Relaxed structures from a DFT study of interstitial H in amorphous In-Ga-Zn oxide (In:Ga:Zn = 1:3:6)

They can include metastable forms and reference structures, such as a clean host or a free molecule. Learned potentials proposed many of the starting structures, and made any amorphous part.

A periodic cell (Ga21HIn7O84Zn42, charge -1), relaxed in r2SCAN:
155
Lattice="12.4301 0 0 0 12.4301 0 0 0 12.4301" pbc="T T T"
O 0.567 4.304 0.246
Ga 8.176 9.53 0.153
Ga 3.616 8.78 0.338
Zn 5.596 11.472 0.319
Zn 6.228 6.875 0.431
Zn 3.274 1.486 0.461
Zn 5.146 4.115 0.932
O 3.482 5.192 0.92
O 5.028 9.774 1.004
O 7.507 11.079 0.967
Zn 11.405 3.469 1.185
Zn 11.269 8.555 1.343
Ga 8.793 12.364 1.288
O 4.438 0.222 1.399
Ga 1.933 4.309 1.443
O 9.361 8.964 1.399
O 11.505 6.521 1.476
Zn 9.563 5.893 1.673
O 0.661 9.875 1.673
O 2.735 8.118 1.783
O 2.518 2.634 1.858
O 10.632 12.147 1.883
O 9.655 3.91 2.043
O 7.849 1.186 2.191
O 5.698 6.328 2.152
Zn 5.95 1.038 2.298
O 5.783 3.034 2.393
Zn 0.066 11.532 2.516
Zn 7.908 3.119 2.604
O 1.636 0.202 2.733
In 3.574 6.454 2.793
O 12.29 2.95 2.878
O 1.635 5.38 2.935
Zn 5.193 9.469 2.864
Zn 0.144 6.779 3.11
Ga 1.858 9.271 3.084
Zn 3.479 12.155 3.128
Ga 1.341 1.937 3.197
O 8.437 6.63 3.199
O 11.189 8.309 3.423
In 9.089 8.727 3.475
Ga 6.478 7.168 3.567
O 3.44 10.27 3.606
Zn 10.589 3.337 3.724
Zn 10.302 0.068 3.802
O 6.999 9.016 3.76
O 4.611 7.858 3.986
O 4.952 0.715 4.091
In 4.701 2.968 4.207
O 1.552 7.758 4.176
O 0.641 10.419 4.205
O 7.522 3.749 4.41
O 4.067 4.959 4.425
O 9.705 1.778 4.478
O 2.471 2.594 4.595
O 9.798 10.757 4.571
O 12.16 0.599 4.654
Zn 2.112 4.514 4.661
O 10.542 4.867 4.948
In 8.48 5.477 5.043
Zn 3.862 9.215 5.233
In 11.419 9.43 5.174
O 6.678 6.633 5.337
Zn 8.008 2.211 5.442
Ga 0.933 11.842 5.356
O 7.431 0.352 5.712
O 9.357 8.243 5.68
Ga 5.629 0.499 5.843
O 2.527 0.071 5.891
Zn 10.956 1.433 5.925
Zn 4.979 5.857 5.949
O 0.934 5.152 5.982
Zn 1.437 7.046 6.005
Zn 7.233 8.517 5.954
Zn 8.66 11.345 6.08
O 5.359 2.329 6.172
Ga 11.713 4.498 6.299
Zn 2.311 2.007 6.487
O 5.34 8.967 6.537
O 12.175 8.04 6.603
O 2.659 9.583 6.776
O 12.357 10.965 6.76
O 3.287 6.51 6.851
O 11.546 2.824 7.024
O 8.653 5.849 7.108
O 9.954 0.193 7.162
O 7.796 10.021 7.226
O 8.3 2.768 7.31
In 10.294 7.199 7.268
O 5.058 11.969 7.335
Zn 3.09 11.473 7.399
O 3.301 3.554 7.481
O 5.698 5.015 7.617
Zn 3.944 8.188 7.628
Zn 0.899 9.402 7.575
Ga 5.145 3.284 7.758
O 11.1 5.293 7.898
Zn 5.938 10.241 7.866
Ga 0.576 2.143 8.085
Ga 11.322 11.749 8.126
Ga 8.735 1.244 8.175
Zn 9.236 4.218 8.164
Ga 2.917 5.217 8.204
Zn 7.111 6.074 8.389
O 1.365 6.189 8.717
O 10.499 10.379 8.918
O 7.577 0.142 8.99
O 12.251 0.637 9.038
O 6.86 7.881 9.06
In 8.559 9.372 9.053
Zn 5.557 0.158 9.178
O 5.268 2.223 9.333
Ga 12.353 5.165 9.282
O 9.944 7.797 9.269
O 2.877 11.808 9.266
H 10.776 1.76 9.389
O 3.47 8.247 9.429
O 0.735 9.044 9.418
O 9.867 2.118 9.459
O 0.488 3.435 9.466
O 8.324 5.105 9.701
O 5.458 10.168 9.812
O 3.527 4.826 9.918
Ga 1.784 7.631 9.905
Zn 3.43 10.153 9.997
Zn 11.332 9.082 10.1
Zn 1.418 0.125 10.273
Zn 3.47 2.977 10.367
Ga 5.838 8.451 10.501
Zn 9.687 6.378 10.607
O 11.521 5.854 10.703
Zn 7.98 12.007 10.789
O 8.596 10.206 10.918
Ga 6.075 2.067 11.111
O 6.073 0.212 11.207
O 2.179 1.744 11.199
Zn 0.559 2.859 11.322
Zn 9.503 2.219 11.4
Ga 7.678 4.725 11.404
O 7.688 2.857 11.498
Zn 3.547 5.926 11.494
O 1.815 6.943 11.574
O 4.614 7.606 11.707
O 0.364 11.751 11.723
O 2.588 9.909 11.757
O 6.019 5.16 11.946
O 7.111 8.23 11.893
O 11.862 8.876 11.92
O 9.329 0.344 11.986
O 4.636 2.685 12.024
O 11.307 2.207 12.122
Ga 0.819 10.046 12.235
O 8.893 5.79 12.283
Zn 0.128 6.29 12.273
Zn 11.298 0.241 12.367

A periodic cell (Ga21HIn7O84Zn42, charge -1), relaxed in HSE06:
155
Lattice="12.4301 0 0 0 12.4301 0 0 0 12.4301" pbc="T T T"
Ga 8.169 9.534 0.159
O 0.571 4.304 0.253
Ga 3.621 8.779 0.335
Zn 5.596 11.48 0.322
Zn 6.219 6.859 0.419
Zn 3.281 1.49 0.451
Zn 5.147 4.101 0.931
O 3.494 5.193 0.915
O 5.023 9.778 1.002
O 7.508 11.089 0.957
Zn 11.423 3.447 1.202
Zn 11.249 8.563 1.336
Ga 8.792 12.366 1.287
O 4.445 0.228 1.401
Ga 1.945 4.321 1.434
O 9.346 8.979 1.411
O 11.507 6.537 1.472
Zn 9.569 5.885 1.666
O 0.676 9.884 1.684
O 2.511 2.641 1.837
O 2.756 8.119 1.788
O 10.622 12.142 1.895
O 9.666 3.908 2.043
O 7.845 1.187 2.181
O 5.694 6.352 2.154
Zn 5.944 1.052 2.323
O 5.772 3.041 2.42
Zn 0.076 11.533 2.541
Zn 7.923 3.107 2.621
O 1.638 0.214 2.748
In 3.589 6.454 2.786
O 12.3 2.951 2.901
O 1.656 5.392 2.919
Zn 5.179 9.453 2.858
Zn 0.147 6.789 3.099
Ga 1.864 9.27 3.084
Zn 3.48 12.152 3.127
Ga 1.359 1.951 3.184
O 8.435 6.631 3.197
O 11.174 8.319 3.419
In 9.085 8.719 3.479
Ga 6.481 7.169 3.569
O 3.441 10.267 3.609
Zn 10.585 3.342 3.729
Zn 10.291 0.057 3.813
O 7.001 9.009 3.763
O 4.606 7.853 3.99
O 4.943 0.723 4.105
In 4.69 2.968 4.217
O 1.538 7.765 4.168
O 0.641 10.413 4.217
O 7.559 3.753 4.418
O 4.072 4.956 4.419
O 9.707 1.777 4.479
O 2.481 2.601 4.585
Zn 2.115 4.521 4.645
O 9.792 10.743 4.583
O 12.136 0.565 4.662
O 10.535 4.875 4.949
In 8.483 5.489 5.036
Zn 3.861 9.211 5.237
In 11.416 9.428 5.16
O 6.679 6.629 5.33
Ga 0.919 11.833 5.368
Zn 8.024 2.215 5.46
O 7.425 0.352 5.7
O 9.352 8.235 5.675
Ga 5.633 0.512 5.845
O 2.506 0.067 5.897
Zn 10.956 1.433 5.927
Zn 4.976 5.859 5.945
Zn 7.224 8.519 5.948
O 0.92 5.158 5.95
Zn 1.425 7.044 5.995
Zn 8.651 11.347 6.088
O 5.366 2.342 6.17
Ga 11.709 4.508 6.29
Zn 2.297 2.005 6.481
O 5.333 8.96 6.548
O 12.158 8.046 6.586
O 2.653 9.575 6.775
O 12.348 10.959 6.769
O 3.284 6.503 6.853
O 11.536 2.839 7.01
O 8.654 5.858 7.096
O 9.955 0.19 7.162
O 7.795 10.014 7.236
O 8.319 2.758 7.328
In 10.288 7.206 7.257
O 5.063 11.976 7.334
Zn 3.09 11.472 7.396
O 3.303 3.551 7.498
O 5.696 5.019 7.619
Zn 3.923 8.184 7.632
Zn 0.888 9.398 7.57
Ga 5.143 3.293 7.755
O 11.102 5.31 7.883
Zn 5.935 10.237 7.866
Ga 0.555 2.155 8.086
Zn 9.231 4.236 8.143
Ga 11.318 11.746 8.125
Ga 8.762 1.242 8.191
Ga 2.925 5.218 8.209
Zn 7.112 6.078 8.39
O 1.367 6.174 8.717
O 10.485 10.403 8.943
O 7.595 0.146 8.992
O 12.237 0.64 9.032
O 6.876 7.883 9.078
In 8.564 9.372 9.051
Zn 5.594 0.184 9.158
O 9.943 7.808 9.246
O 5.285 2.234 9.327
Ga 12.346 5.168 9.269
O 2.836 11.775 9.257
H 10.801 1.692 9.403
O 3.445 8.24 9.428
O 0.715 9.018 9.405
O 9.901 2.069 9.472
O 0.459 3.439 9.468
O 8.328 5.104 9.695
O 5.447 10.154 9.809
O 3.529 4.829 9.92
Ga 1.769 7.622 9.902
Zn 3.423 10.142 10.004
Zn 11.33 9.092 10.102
Zn 1.411 0.13 10.272
Zn 3.488 2.975 10.359
Ga 5.857 8.46 10.511
Zn 9.689 6.377 10.587
O 11.524 5.869 10.684
Zn 7.983 11.998 10.794
O 8.568 10.188 10.914
Ga 6.09 2.067 11.104
O 6.079 0.219 11.197
O 2.183 1.754 11.188
Zn 0.557 2.862 11.322
Zn 9.518 2.2 11.396
Ga 7.696 4.718 11.4
O 7.703 2.855 11.478
Zn 3.536 5.939 11.489
O 1.804 6.939 11.568
O 4.617 7.612 11.697
O 0.375 11.76 11.74
O 2.582 9.897 11.764
O 7.102 8.236 11.915
O 11.854 8.913 11.928
O 9.333 0.335 11.991
O 4.652 2.676 12.016
O 6.047 5.14 11.96
O 11.316 2.199 12.139
O 8.903 5.787 12.271
Zn 0.119 6.275 12.266
Ga 0.822 10.058 12.251
Zn 11.3 0.237 12.388
